Relaxed structures from a DFT study of these cases:
- solid Zn(tmeda)(C3H9SiTe)2 (C3H9SiTe has SMILES C[Si](C)(C)[Te-]); molecular crystal, 4 formula units per primitive cell, an ordered model of a disordered crystal
- gaseous Zn(tmeda)(C3H9SiTe)2 (C3H9SiTe has SMILES C[Si](C)(C)[Te-]); 4 formula units per primitive cell, an ordered model of a disordered crystal

They can include metastable forms, forms that only their symmetry keeps from distorting, and reference structures, such as a clean host or a free molecule. Many lattices were held, and may come from another functional.

The crystal (ZnSi2C12H34N2Te2), relaxed in rev-vdW-DF2 with the lattice free:
{"group": "P2_1/c", "cell": {"a": 8.169, "b": 14.655, "c": 20.365, "beta": 109.31}, "sites": [["C", "4e", 0.0772, 0.593, 0.8568], ["C", "4e", 0.1149, 0.1493, 0.9084], ["C", "4e", 0.1546, 0.6077, 0.5197], ["C", "4e", 0.1902, 0.08, 0.6165], ["C", "4e", 0.2012, 0.5335, 0.9123], ["C", "4e", 0.2021, 0.0902, 0.7357], ["C", "4e", 0.2647, 0.6256, 0.6798], ["C", "4e", 0.3031, 0.1198, 0.4453], ["C", "4e", 0.3182, 0.0585, 0.3384], ["C", "4e", 0.4575, 0.747, 0.9045], ["C", "4e", 0.4634, 0.545, 0.4077], ["C", "4e", 0.4842, 0.1462, 0.2149], ["H", "4e", 0.065, 0.6307, 0.4689], ["H", "4e", 0.0771, 0.6632, 0.8768], ["H", "4e", 0.1147, 0.0571, 0.5637], ["H", "4e", 0.1188, 0.5983, 0.8107], ["H", "4e", 0.1313, 0.0758, 0.8998], ["H", "4e", 0.1376, 0.5335, 0.5239], ["H", "4e", 0.1422, 0.0673, 0.7739], ["H", "4e", 0.1434, 0.1878, 0.867], ["H", "4e", 0.1555, 0.5268, 0.9573], ["H", "4e", 0.2057, 0.1551, 0.6155], ["H", "4e", 0.2075, 0.1657, 0.7352], ["H", "4e", 0.2105, 0.1685, 0.9589], ["H", "4e", 0.2208, 0.1275, 0.4782], ["H", "4e", 0.2404, 0.5521, 0.6847], ["H", "4e", 0.2421, 0.6628, 0.7231], ["H", "4e", 0.2566, 0.0149, 0.2931], ["H", "4e", 0.288, 0.6199, 0.5201], ["H", "4e", 0.3187, 0.0475, 0.6321], ["H", "4e", 0.3235, 0.1873, 0.4258], ["H", "4e", 0.3257, 0.1282, 0.3197], ["H", "4e", 0.3305, 0.5664, 0.9316], ["H", "4e", 0.3348, 0.0627, 0.7508], ["H", "4e", 0.3429, 0.1482, 0.1866], ["H", "4e", 0.3874, 0.7417, 0.9423], ["H", "4e", 0.3923, 0.5409, 0.4451], ["H", "4e", 0.3969, 0.0501, 0.0624], ["H", "4e", 0.4016, 0.6348, 0.6839], ["H", "4e", 0.402, 0.2488, 0.5661], ["H", "4e", 0.4309, 0.685, 0.8719], ["H", "4e", 0.4314, 0.0917, 0.4761], ["H", "4e", 0.442, 0.0194, 0.8782], ["H", "4e", 0.4521, 0.0347, 0.3659], ["H", "4e", 0.4809, 0.7043, 0.2488], ["H", "4e", 0.4878, 0.5835, 0.2534], ["N", "4e", 0.1014, 0.0546, 0.6662], ["N", "4e", 0.2163, 0.0593, 0.3861], ["Si", "4e", 0.1148, 0.6698, 0.5939], ["Si", "4e", 0.3944, 0.6472, 0.3491], ["Te", "4e", 0.0689, 0.6468, 0.2909], ["Te", "4e", 0.1817, 0.6653, 0.0778], ["Zn", "4e", 0.0566, 0.5944, 0.1678]]}

A free molecule (12 C, 34 H, 2 N, 2 Si, 2 Te and 1 Zn atoms), relaxed in rev-vdW-DF2:
53
pbc="F F F"
H -0.374 3.652 -2.854
H -1.099 3.189 -1.27
H -1.219 2.078 -2.644
H 1.641 2.445 -3.661
H 0.666 0.947 -3.491
H 2.246 1.05 -2.678
H 0.749 3.141 2.998
H -0.658 2.428 2.11
H 0.465 1.371 3.004
H 3.031 2.592 2.19
H 3.221 1.649 0.669
H 2.602 0.844 2.12
H 1.646 4.066 -1.619
H 2.608 2.667 -1.09
H 1.79 4.143 0.817
H 0.118 3.715 0.385
H -3.698 -2.874 2.859
H -3.204 -3.002 1.149
H -4.528 -1.907 1.611
H -0.811 -2.324 3.572
H 0.059 -0.868 3.03
H -0.178 -2.214 1.904
H -3.077 -0.409 4.522
H -2.253 1.008 3.817
H -3.923 0.627 3.34
H 1.307 -4.924 -2.992
H 2.35 -4.716 -1.559
H 2.684 -3.79 -3.041
H -1.215 -4.274 -1.345
H -1.323 -2.752 -0.419
H -0.242 -4.064 0.14
H -0.632 -2.676 -3.865
H 0.718 -1.511 -3.94
H -0.728 -1.155 -2.942
Te -2.2 0.465 0.083
Te 2.188 -1.235 -0.455
C -0.567 2.814 -2.154
C 1.357 1.625 -2.972
C 0.394 2.282 2.395
C 2.597 1.789 1.561
C 1.596 3.102 -1.072
C 1.157 3.352 0.364
C -3.551 -2.305 1.926
C -0.655 -1.645 2.715
C -2.95 0.183 3.599
C 1.881 -4.188 -2.404
C -0.635 -3.547 -0.749
C -0.042 -1.95 -3.277
N 0.695 2.159 -1.767
N 1.212 2.119 1.179
Si -2.312 -0.913 2.201
Si 0.745 -2.812 -1.796
Zn 0.356 0.551 -0.204

A free molecule (12 C, 34 H, 2 N, 2 Si, 2 Te and 1 Zn atoms), relaxed in rev-vdW-DF2:
53
pbc="F F F"
H -4.044 1.703 -1.518
H -3.547 0.539 -0.236
H -3.013 0.281 -1.904
H -2.334 3.198 -2.523
H -1.439 1.697 -2.934
H -0.61 2.977 -2.016
H -1.816 -0.071 2.732
H -0.18 0.329 3.317
H -1.577 1.286 3.905
H 0.985 2.214 2.471
H -0.308 3.275 3.137
H 0.189 3.388 1.411
H -3.179 3.415 -0.074
H -1.415 3.608 0.04
H -2.545 3.064 2.256
H -3.028 1.49 1.583
H 1.587 -5.042 1.495
H 1.468 -4.297 -0.124
H 0.064 -5.143 0.569
H 1.563 -0.918 2.577
H 2.322 -1.438 1.064
H 2.57 -2.386 2.56
H 0.173 -3.847 3.909
H -0.867 -2.405 3.759
H -1.397 -3.954 3.065
H 0.984 -0.815 -4.562
H 0.561 0.869 -4.147
H -0.112 -0.492 -3.194
H 4.665 0.572 -2.863
H 3.615 1.548 -3.917
H 3.996 -0.14 -4.356
H 2.78 -2.492 -2.766
H 1.677 -2.181 -1.398
H 3.426 -1.845 -1.231
Te -1.343 -1.806 0.065
Te 1.911 1.563 -0.671
C -3.226 1.052 -1.151
C -1.574 2.473 -2.169
C -1.152 0.752 3.032
C 0.026 2.7 2.251
C -2.231 2.874 0.123
C -2.263 2.28 1.524
C 0.918 -4.492 0.81
C 1.834 -1.802 1.979
C -0.52 -3.311 3.237
C 0.781 -0.123 -3.725
C 3.777 0.538 -3.513
C 2.571 -1.81 -1.923
N -2.004 1.84 -0.908
N -0.967 1.671 1.894
Si 0.34 -2.888 1.611
Si 2.266 -0.068 -2.564
Zn -0.358 0.57 0.013
